Relaxed structures from a DFT study of these cases:
- an NbOI2-type monolayer of NbOBr2 in its polar form
- an NbOI2-type monolayer of NbOBr2 at the transition state of uniform polarization reversal

They can include metastable forms, forms that only their symmetry keeps from distorting, and reference structures, such as a clean host or a free molecule. Many lattices were held, and may come from another functional.

A free-standing sheet (4 Br, 2 Nb and 2 O atoms), relaxed in r2SCAN+rVV10 with the lattice free:
8
Lattice="3.8692 0 0 0 6.9988 0 0 0 19" pbc="T T F"
Br 0.019 0 7.397
Br 3.864 3.499 7.722
Nb 0.148 1.5 9.5
O 1.97 1.546 9.5
Nb 0.148 5.499 9.5
O 1.97 5.453 9.5
Br 3.864 3.499 11.278
Br 0.019 0 11.603

A free-standing sheet (4 Br, 2 Nb and 2 O atoms), relaxed in r2SCAN+rVV10:
8
Lattice="3.8692 0 0 0 6.9988 0 0 0 19" pbc="T T F"
Br 0.049 0 7.395
Br 0.049 3.499 7.717
Nb 0.049 1.5 9.5
O 1.984 1.543 9.5
Nb 0.049 5.499 9.5
O 1.984 5.455 9.5
Br 0.049 3.499 11.283
Br 0.049 0 11.605

A free-standing sheet (4 Br, 2 Nb and 2 O atoms), relaxed in r2SCAN+rVV10:
8
Lattice="3.8692 0 0 0 6.9988 0 0 0 19" pbc="T T F"
Br 0.019 0 7.43
Br 3.864 3.499 7.755
Nb 0.147 1.5 9.533
O 1.97 1.546 9.533
Nb 0.148 5.498 9.533
O 1.97 5.453 9.532
Br 3.864 3.5 11.311
Br 0.019 0 11.636

A free-standing sheet (4 Br, 2 Nb and 2 O atoms), relaxed in r2SCAN+rVV10:
8
Lattice="3.8692 0 0 0 6.9988 0 0 0 19" pbc="T T F"
Br 0.049 0 7.393
Br 0.049 3.499 7.724
O 1.978 1.53 9.5
Nb 3.808 1.498 9.5
Nb 0.159 5.501 9.5
O 1.99 5.469 9.5
Br 0.049 3.499 11.276
Br 0.049 0 11.607

A free-standing sheet (4 Br, 2 Nb and 2 O atoms), relaxed in r2SCAN+rVV10 while held at one point of the path of reversal:
8
Lattice="3.8692 0 0 0 6.9988 0 0 0 19" pbc="T T F"
Br 0.049 0 7.426
Br 0.049 3.499 7.757
O 1.978 1.53 9.533
Nb 3.808 1.497 9.533
Nb 0.159 5.501 9.533
O 1.99 5.469 9.533
Br 0.049 3.499 11.308
Br 0.049 0 11.639

A free-standing sheet (4 Br, 2 Nb and 2 O atoms), relaxed in PBEsol with the lattice free:
8
Lattice="3.8636 0 0 0 6.9656 0 0 0 19" pbc="T T F"
Br 0.02 0 7.417
Br 3.86 3.483 7.735
Nb 0.141 1.499 9.5
O 1.972 1.547 9.5
O 1.972 5.419 9.5
Nb 0.141 5.466 9.5
Br 3.86 3.483 11.265
Br 0.02 0 11.583

A free-standing sheet (4 Br, 2 Nb and 2 O atoms), relaxed in PBEsol:
8
Lattice="3.8636 0 0 0 6.9656 0 0 0 19" pbc="T T F"
Br 0.049 0 7.414
Br 0.049 3.483 7.731
Nb 0.049 1.499 9.5
O 1.981 1.544 9.5
O 1.981 5.421 9.5
Nb 0.049 5.466 9.5
Br 0.049 3.483 11.269
Br 0.049 0 11.586

A free-standing sheet (4 Br, 2 Nb and 2 O atoms), relaxed in PBEsol:
8
Lattice="3.8636 0 0 0 6.9656 0 0 0 19" pbc="T T F"
Br 0.02 0 7.45
Br 3.86 3.483 7.768
Nb 0.14 1.499 9.533
O 1.972 1.547 9.534
O 1.972 5.419 9.532
Nb 0.141 5.466 9.533
Br 3.86 3.483 11.297
Br 0.02 -0.001 11.616

A free-standing sheet (4 Br, 2 Nb and 2 O atoms), relaxed in PBEsol:
8
Lattice="3.8636 0 0 0 6.9656 0 0 0 19" pbc="T T F"
Br 0.049 0 7.413
Br 0.049 3.483 7.738
O 1.971 1.53 9.5
Nb 3.81 1.497 9.5
O 1.991 5.435 9.5
Nb 0.152 5.469 9.5
Br 0.049 3.483 11.262
Br 0.049 0 11.587

A free-standing sheet (4 Br, 2 Nb and 2 O atoms), relaxed in PBEsol while held at one point of the path of reversal:
8
Lattice="3.8636 0 0 0 6.9656 0 0 0 19" pbc="T T F"
Br 0.049 0 7.446
Br 0.049 3.483 7.771
O 1.971 1.532 9.532
Nb 3.81 1.496 9.533
O 1.992 5.435 9.534
Nb 0.151 5.468 9.533
Br 0.049 3.482 11.295
Br 0.049 0 11.62

A free-standing sheet (4 Br, 2 Nb and 2 O atoms), relaxed in LDA with the lattice free:
8
Lattice="3.8139 0 0 0 6.9028 0 0 0 19" pbc="T T F"
Br 0.047 0 7.425
Br 0.046 3.451 7.736
Nb 0.053 1.488 9.5
O 1.955 1.549 9.5
Nb 0.053 5.415 9.5
O 1.955 5.354 9.5
Br 0.046 3.451 11.264
Br 0.047 0 11.575

A free-standing sheet (4 Br, 2 Nb and 2 O atoms), relaxed in LDA:
8
Lattice="3.8139 0 0 0 6.9028 0 0 0 19" pbc="T T F"
Br 0.049 0 7.425
Br 0.049 3.451 7.736
Nb 0.049 1.488 9.5
O 1.955 1.549 9.5
Nb 0.049 5.415 9.5
O 1.955 5.354 9.5
Br 0.049 3.451 11.264
Br 0.049 0 11.575
